Relaxed crystal structures

ZnNiGeO4 (Pnma), relaxed in r2SCAN+U:
{"group": "Pnma", "cell": {"a": 10.295, "b": 6.037, "c": 4.905}, "sites": [["Ni", "4a", 0, 0, 0], ["Zn", "4c", 0.221, 0.25, 0.4845], ["Ge", "4c", 0.4055, 0.25, 0.9345], ["O", "4c", 0.0608, 0.25, 0.731], ["O", "4c", 0.4076, 0.25, 0.289], ["O", "8d", 0.1626, 0.5196, 0.2648]]}

MgNiGeO4 (Pnma), relaxed in r2SCAN+U:
{"group": "Pnma", "cell": {"a": 10.307, "b": 5.989, "c": 4.901}, "sites": [["Ni", "4a", 0, 0, 0], ["Mg", "4c", 0.2257, 0.25, 0.4913], ["Ge", "4c", 0.4065, 0.25, 0.9345], ["O", "4c", 0.0615, 0.25, 0.728], ["O", "4c", 0.4066, 0.25, 0.289], ["O", "8d", 0.1641, 0.5202, 0.2649]]}
